Relaxed structures from a DFT study of an ordered alloy with S on 1 of 8 As sites in GaAs (F-43m); neutral Ga8As7S cell of symmetry F-43m, in tension along [111]

They can include metastable forms, forms that only their symmetry keeps from distorting, and reference structures, such as a clean host or a free molecule. Many lattices were held, and may come from another functional.

The crystal with its guest (Ga8As7S), relaxed in r2SCAN with the lattice free:
{"group": "F-43m", "cell": {"a": 11.364}, "sites": [["As", "4c", 0.25, 0.25, 0.25], ["As", "24f", 0, 0, 0.2504], ["Ga", "16e", 0.1244, 0.1244, 0.8756], ["Ga", "16e", 0.1252, 0.1252, 0.3748], ["S", "4d", 0.25, 0.25, 0.75]]}

The crystal with its guest (Ga8As7S), relaxed in r2SCAN with its tensile strain held at 1% and its other strains free:
{"group": "R3m", "cell": {"a": 8.016, "c": 19.88}, "sites": [["As", "3a", 0, 0, 0.6247], ["As", "9b", 0.0005, 0.5003, 0.1246], ["As", "9b", 0.1669, 0.3339, 0.9582], ["Ga", "3a", 0, 0, 0.5004], ["Ga", "3a", 0, 0, 0.9994], ["Ga", "9b", 0.0013, 0.5006, 0.5007], ["Ga", "9b", 0.1669, 0.3338, 0.3335], ["S", "3a", 0, 0, 0.1247]]}

The crystal with its guest (Ga8As7S), relaxed in r2SCAN with its tensile strain held at 2.5% and its other strains free:
{"group": "R3m", "cell": {"a": 7.987, "c": 20.175}, "sites": [["As", "3a", 0, 0, 0.3757], ["As", "9b", 0.0007, 0.5004, 0.3755], ["As", "9b", 0.167, 0.334, 0.2091], ["Ga", "3a", 0, 0, 0.0006], ["Ga", "3a", 0, 0, 0.4992], ["Ga", "9b", 0.0006, 0.5003, 0.9995], ["Ga", "9b", 0.1671, 0.3342, 0.832], ["S", "3a", 0, 0, 0.8759]]}

The crystal with its guest (Ga8As7S), relaxed in r2SCAN with its tensile strain held at 5% and its other strains free:
{"group": "R3m", "cell": {"a": 7.948, "c": 20.668}, "sites": [["As", "3a", 0, 0, 0.6238], ["As", "9b", 0.0007, 0.5004, 0.1237], ["As", "9b", 0.1673, 0.3345, 0.9573], ["Ga", "3a", 0, 0, 0.5012], ["Ga", "3a", 0, 0, 0.9989], ["Ga", "9b", 0.0003, 0.5001, 0.5021], ["Ga", "9b", 0.1671, 0.3342, 0.3342], ["S", "3a", 0, 0, 0.1243]]}

The crystal with its guest (Ga8As7S), relaxed in r2SCAN with its tensile strain held at 7.5% and its other strains free:
{"group": "R3m", "cell": {"a": 7.918, "c": 21.16}, "sites": [["As", "3a", 0, 0, 0.6235], ["As", "9b", 0.0009, 0.5005, 0.1234], ["As", "9b", 0.1676, 0.3352, 0.957], ["Ga", "3a", 0, 0, 0.5015], ["Ga", "3a", 0, 0, 0.9978], ["Ga", "9b", 0.1667, 0.3334, 0.8359], ["Ga", "9b", 0.1672, 0.3345, 0.3344], ["S", "3a", 0, 0, 0.1251]]}

The crystal with its guest (Ga8As7S), relaxed in r2SCAN with its tensile strain held at 10% and its other strains free:
{"group": "R3m", "cell": {"a": 7.894, "c": 21.652}, "sites": [["As", "3a", 0, 0, 0.3768], ["As", "9b", 0.003, 0.5015, 0.3766], ["As", "9b", 0.1672, 0.3344, 0.2099], ["Ga", "3a", 0, 0, 0.0045], ["Ga", "3a", 0, 0, 0.4985], ["Ga", "9b", 0.0018, 0.5009, 0.9988], ["Ga", "9b", 0.1667, 0.3333, 0.8304], ["S", "3a", 0, 0, 0.8729]]}

The crystal with its guest (Ga8As7S), relaxed in r2SCAN with its tensile strain held at 12.5% and its other strains free:
{"group": "R3m", "cell": {"a": 7.884, "c": 22.144}, "sites": [["As", "3a", 0, 0, 0.3768], ["As", "9b", 0.0079, 0.504, 0.3772], ["As", "9b", 0.1671, 0.3343, 0.2092], ["Ga", "3a", 0, 0, 0.0143], ["Ga", "3a", 0, 0, 0.4984], ["Ga", "9b", 0.0043, 0.5022, 0.9981], ["Ga", "9b", 0.1667, 0.3334, 0.8297], ["S", "3a", 0, 0, 0.8676]]}

The crystal with its guest (Ga8As7S), relaxed in r2SCAN with its tensile strain held at 11.25% and its other strains free:
{"group": "R3m", "cell": {"a": 7.886, "c": 21.898}, "sites": [["As", "3a", 0, 0, 0.3769], ["As", "9b", 0.0051, 0.5025, 0.3769], ["As", "9b", 0.1672, 0.3344, 0.2097], ["Ga", "3a", 0, 0, 0.0086], ["Ga", "3a", 0, 0, 0.4985], ["Ga", "9b", 0.0001, 0.5, 0.4967], ["Ga", "9b", 0.0029, 0.5014, 0.9985], ["S", "3a", 0, 0, 0.8705]]}

The crystal with its guest (Ga8As7S), relaxed in r2SCAN with its tensile strain held at 15% and its other strains free:
{"group": "R3m", "cell": {"a": 7.869, "c": 22.636}, "sites": [["As", "3a", 0, 0, 0.6228], ["As", "9b", 0.0013, 0.5006, 0.125], ["As", "9b", 0.1732, 0.3464, 0.9556], ["Ga", "3a", 0, 0, 0.5018], ["Ga", "3a", 0, 0, 0.9732], ["Ga", "9b", 0.0018, 0.5009, 0.5047], ["Ga", "9b", 0.1704, 0.3408, 0.3358], ["S", "3a", 0, 0, 0.1388]]}

The crystal with its guest (Ga8As7S), relaxed in r2SCAN with its tensile strain held at 11.87% and its other strains free:
{"group": "R3m", "cell": {"a": 7.881, "c": 22.02}, "sites": [["As", "3a", 0, 0, 0.6231], ["As", "9b", 0.0009, 0.5005, 0.1237], ["As", "9b", 0.1695, 0.339, 0.9563], ["Ga", "3a", 0, 0, 0.5014], ["Ga", "3a", 0, 0, 0.9905], ["Ga", "9b", 0.1667, 0.3335, 0.8367], ["Ga", "9b", 0.1682, 0.3365, 0.3349], ["S", "3a", 0, 0, 0.1303]]}

The crystal with its guest (Ga8As7S), relaxed in PBEsol with the lattice free:
{"group": "F-43m", "cell": {"a": 11.343}, "sites": [["As", "4d", 0.25, 0.25, 0.75], ["As", "24f", 0, 0, 0.2505], ["Ga", "16e", 0.1245, 0.1245, 0.1245], ["Ga", "16e", 0.1252, 0.1252, 0.6252], ["S", "4c", 0.25, 0.25, 0.25]]}

The crystal with its guest (Ga8As7S), relaxed in PBEsol with its tensile strain held at 1% and its other strains free:
{"group": "R3m", "cell": {"a": 8.0, "c": 19.843}, "sites": [["As", "3a", 0, 0, 0.6247], ["As", "9b", 0.0007, 0.5003, 0.1245], ["As", "9b", 0.167, 0.3341, 0.9582], ["Ga", "3a", 0, 0, 0.5005], ["Ga", "3a", 0, 0, 0.9995], ["Ga", "9b", 0.0009, 0.5004, 0.5006], ["Ga", "9b", 0.1669, 0.3339, 0.3335], ["S", "3a", 0, 0, 0.1245]]}

The crystal with its guest (Ga8As7S), relaxed in PBEsol with its tensile strain held at 2.5% and its other strains free:
{"group": "R3m", "cell": {"a": 7.972, "c": 20.137}, "sites": [["As", "3a", 0, 0, 0.3757], ["As", "9b", 0.0011, 0.5005, 0.3755], ["As", "9b", 0.1671, 0.3341, 0.2091], ["Ga", "3a", 0, 0, 0.0007], ["Ga", "3a", 0, 0, 0.4991], ["Ga", "9b", 0.0007, 0.5003, 0.9994], ["Ga", "9b", 0.1669, 0.3337, 0.8321], ["S", "3a", 0, 0, 0.8762]]}

The crystal with its guest (Ga8As7S), relaxed in PBEsol with its tensile strain held at 5% and its other strains free:
{"group": "R3m", "cell": {"a": 7.931, "c": 20.628}, "sites": [["As", "3a", 0, 0, 0.3762], ["As", "9b", 0.0013, 0.5007, 0.3761], ["As", "9b", 0.1672, 0.3344, 0.2097], ["Ga", "3a", 0, 0, 0.0008], ["Ga", "3a", 0, 0, 0.4985], ["Ga", "9b", 0, 0.5, 0.498], ["Ga", "9b", 0.0007, 0.5004, 0.9989], ["S", "3a", 0, 0, 0.8763]]}

The crystal with its guest (Ga8As7S), relaxed in PBEsol with its tensile strain held at 7.5% and its other strains free:
{"group": "R3m", "cell": {"a": 7.9, "c": 21.119}, "sites": [["As", "3a", 0, 0, 0.3767], ["As", "9b", 0.0018, 0.5009, 0.3764], ["As", "9b", 0.1673, 0.3345, 0.2101], ["Ga", "3a", 0, 0, 0.0012], ["Ga", "3a", 0, 0, 0.4983], ["Ga", "9b", 0.0001, 0.5001, 0.4975], ["Ga", "9b", 0.0009, 0.5004, 0.9987], ["S", "3a", 0, 0, 0.8758]]}

The crystal with its guest (Ga8As7S), relaxed in PBEsol with its tensile strain held at 10% and its other strains free:
{"group": "R3m", "cell": {"a": 7.874, "c": 21.611}, "sites": [["As", "3a", 0, 0, 0.3769], ["As", "9b", 0.0034, 0.5017, 0.3768], ["As", "9b", 0.1673, 0.3346, 0.21], ["Ga", "3a", 0, 0, 0.004], ["Ga", "3a", 0, 0, 0.4982], ["Ga", "9b", 0.0006, 0.5003, 0.4971], ["Ga", "9b", 0.0016, 0.5008, 0.9984], ["S", "3a", 0, 0, 0.874]]}

The crystal with its guest (Ga8As7S), relaxed in PBEsol with its tensile strain held at 15% and its other strains free:
{"group": "R3m", "cell": {"a": 7.845, "c": 22.593}, "sites": [["As", "3a", 0, 0, 0.3775], ["As", "9b", 0.0147, 0.5073, 0.378], ["As", "9b", 0.1672, 0.3344, 0.2085], ["Ga", "3a", 0, 0, 0.0275], ["Ga", "3a", 0, 0, 0.498], ["Ga", "9b", 0.0079, 0.5039, 0.9969], ["Ga", "9b", 0.1672, 0.3343, 0.8283], ["S", "3a", 0, 0, 0.862]]}

The crystal with its guest (Ga8As7S), relaxed in PBEsol with its tensile strain held at 13.75% and its other strains free:
{"group": "R3m", "cell": {"a": 7.854, "c": 22.347}, "sites": [["As", "3a", 0, 0, 0.6227], ["As", "9b", 0.0009, 0.5005, 0.1244], ["As", "9b", 0.1727, 0.3455, 0.9557], ["Ga", "3a", 0, 0, 0.5018], ["Ga", "3a", 0, 0, 0.9799], ["Ga", "9b", 0.1668, 0.3335, 0.8375], ["Ga", "9b", 0.1698, 0.3397, 0.3362], ["S", "3a", 0, 0, 0.1342]]}

The crystal with its guest (Ga8As7S), relaxed in PBEsol with its tensile strain held at 13.44% and its other strains free:
{"group": "R3m", "cell": {"a": 7.852, "c": 22.286}, "sites": [["As", "3a", 0, 0, 0.3773], ["As", "9b", 0.0102, 0.5051, 0.3775], ["As", "9b", 0.1672, 0.3343, 0.2093], ["Ga", "3a", 0, 0, 0.0163], ["Ga", "3a", 0, 0, 0.4981], ["Ga", "9b", 0.0004, 0.5002, 0.496], ["Ga", "9b", 0.0053, 0.5026, 0.9975], ["S", "3a", 0, 0, 0.8674]]}

The crystal with its guest (Ga8As7S), relaxed in PBEsol with its tensile strain held at 12.82% and its other strains free:
{"group": "R3m", "cell": {"a": 7.852, "c": 22.165}, "sites": [["As", "3a", 0, 0, 0.6229], ["As", "9b", 0.001, 0.5005, 0.1237], ["As", "9b", 0.1705, 0.3409, 0.9561], ["Ga", "3a", 0, 0, 0.5017], ["Ga", "3a", 0, 0, 0.9886], ["Ga", "9b", 0.1671, 0.3341, 0.8369], ["Ga", "9b", 0.1686, 0.3372, 0.3355], ["S", "3a", 0, 0, 0.1303]]}

The crystal with its guest (Ga8As7S), relaxed in PBEsol with its tensile strain held at 13.13% and its other strains free:
{"group": "R3m", "cell": {"a": 7.854, "c": 22.226}, "sites": [["As", "3a", 0, 0, 0.6228], ["As", "9b", 0.001, 0.5005, 0.1239], ["As", "9b", 0.1712, 0.3424, 0.956], ["Ga", "3a", 0, 0, 0.5018], ["Ga", "3a", 0, 0, 0.9858], ["Ga", "9b", 0.167, 0.334, 0.8371], ["Ga", "9b", 0.169, 0.338, 0.3358], ["S", "3a", 0, 0, 0.1315]]}

The crystal with its guest (Ga8As7S), relaxed in PBEsol with its tensile strain held at 12.5% and its other strains free:
{"group": "R3m", "cell": {"a": 7.855, "c": 22.102}, "sites": [["As", "3a", 0, 0, 0.3771], ["As", "9b", 0.0063, 0.5032, 0.3772], ["As", "9b", 0.1672, 0.3344, 0.2098], ["Ga", "3a", 0, 0, 0.0093], ["Ga", "3a", 0, 0, 0.4982], ["Ga", "9b", 0.0006, 0.5003, 0.4965], ["Ga", "9b", 0.0032, 0.5016, 0.9981], ["S", "3a", 0, 0, 0.8705]]}

The crystal with its guest (Ga8As7S), relaxed in RPBE with the lattice free:
{"group": "F-43m", "cell": {"a": 11.652}, "sites": [["As", "4d", 0.25, 0.25, 0.75], ["As", "24f", 0, 0, 0.2491], ["Ga", "16e", 0.1242, 0.1242, 0.3758], ["Ga", "16e", 0.1253, 0.1253, 0.8747], ["S", "4c", 0.25, 0.25, 0.25]]}

The crystal with its guest (Ga8As7S), relaxed in RPBE with its tensile strain held at 1% and its other strains free:
{"group": "R3m", "cell": {"a": 8.221, "c": 20.384}, "sites": [["As", "3a", 0, 0, 0.3753], ["As", "9b", 0.0013, 0.5007, 0.3749], ["As", "9b", 0.1673, 0.3346, 0.2089], ["Ga", "3a", 0, 0, 0.0009], ["Ga", "3a", 0, 0, 0.4995], ["Ga", "9b", 0.0008, 0.5004, 0.9999], ["Ga", "9b", 0.1676, 0.3352, 0.8326], ["S", "3a", 0, 0, 0.8753]]}

The crystal with its guest (Ga8As7S), relaxed in RPBE with its tensile strain held at 2.5% and its other strains free:
{"group": "R3m", "cell": {"a": 8.196, "c": 20.686}, "sites": [["As", "3a", 0, 0, 0.3757], ["As", "9b", 0.0014, 0.5007, 0.3752], ["As", "9b", 0.1673, 0.3346, 0.2093], ["Ga", "3a", 0, 0, 0.0009], ["Ga", "3a", 0, 0, 0.4992], ["Ga", "9b", 0.0009, 0.5004, 0.9996], ["Ga", "9b", 0.1675, 0.335, 0.8321], ["S", "3a", 0, 0, 0.8755]]}

The crystal with its guest (Ga8As7S), relaxed in RPBE with its tensile strain held at 5% and its other strains free:
{"group": "R3m", "cell": {"a": 8.156, "c": 21.191}, "sites": [["As", "3a", 0, 0, 0.6238], ["As", "9b", 0.0012, 0.5006, 0.1237], ["As", "9b", 0.1676, 0.3352, 0.9577], ["Ga", "3a", 0, 0, 0.501], ["Ga", "3a", 0, 0, 0.9982], ["Ga", "9b", 0.001, 0.5005, 0.5019], ["Ga", "9b", 0.1673, 0.3345, 0.3341], ["S", "3a", 0, 0, 0.1249]]}

The crystal with its guest (Ga8As7S), relaxed in RPBE with its tensile strain held at 7.5% and its other strains free:
{"group": "R3m", "cell": {"a": 8.127, "c": 21.695}, "sites": [["As", "3a", 0, 0, 0.3764], ["As", "9b", 0.0031, 0.5016, 0.376], ["As", "9b", 0.1673, 0.3346, 0.2098], ["Ga", "3a", 0, 0, 0.004], ["Ga", "3a", 0, 0, 0.4988], ["Ga", "9b", 0.0018, 0.5009, 0.9989], ["Ga", "9b", 0.1668, 0.3336, 0.831], ["S", "3a", 0, 0, 0.8737]]}

The crystal with its guest (Ga8As7S), relaxed in RPBE with its tensile strain held at 12.5% and its other strains free:
{"group": "R3m", "cell": {"a": 8.094, "c": 22.705}, "sites": [["As", "3a", 0, 0, 0.623], ["As", "9b", 0.0012, 0.5006, 0.1246], ["As", "9b", 0.1723, 0.3447, 0.9563], ["Ga", "3a", 0, 0, 0.5009], ["Ga", "3a", 0, 0, 0.9764], ["Ga", "9b", 0.0003, 0.5002, 0.504], ["Ga", "9b", 0.1704, 0.3409, 0.3359], ["S", "3a", 0, 0, 0.1372]]}

The crystal with its guest (Ga8As7S), relaxed in RPBE with its tensile strain held at 8.75% and its other strains free:
{"group": "R3m", "cell": {"a": 8.116, "c": 21.948}, "sites": [["As", "3a", 0, 0, 0.6234], ["As", "9b", 0.0012, 0.5006, 0.1236], ["As", "9b", 0.1688, 0.3376, 0.9571], ["Ga", "3a", 0, 0, 0.5011], ["Ga", "3a", 0, 0, 0.9936], ["Ga", "9b", 0.1667, 0.3333, 0.836], ["Ga", "9b", 0.1679, 0.3359, 0.3347], ["S", "3a", 0, 0, 0.1278]]}

The crystal with its guest (Ga8As7S), relaxed in RPBE with its tensile strain held at 10.89% and its other strains free:
{"group": "R3m", "cell": {"a": 8.103, "c": 22.38}, "sites": [["As", "3a", 0, 0, 0.3768], ["As", "9b", 0.0082, 0.5041, 0.3766], ["As", "9b", 0.1672, 0.3344, 0.2093], ["Ga", "3a", 0, 0, 0.0149], ["Ga", "3a", 0, 0, 0.4992], ["Ga", "9b", 0.0006, 0.5003, 0.4968], ["Ga", "9b", 0.0052, 0.5026, 0.9978], ["S", "3a", 0, 0, 0.8676]]}

The crystal with its guest (Ga8As7S), relaxed in RPBE with its tensile strain held at 10% and its other strains free:
{"group": "R3m", "cell": {"a": 8.106, "c": 22.2}, "sites": [["As", "3a", 0, 0, 0.3767], ["As", "9b", 0.0057, 0.5028, 0.3765], ["As", "9b", 0.1672, 0.3344, 0.2095], ["Ga", "3a", 0, 0, 0.0094], ["Ga", "3a", 0, 0, 0.499], ["Ga", "9b", 0.0002, 0.5001, 0.4971], ["Ga", "9b", 0.0034, 0.5017, 0.9985], ["S", "3a", 0, 0, 0.8702]]}
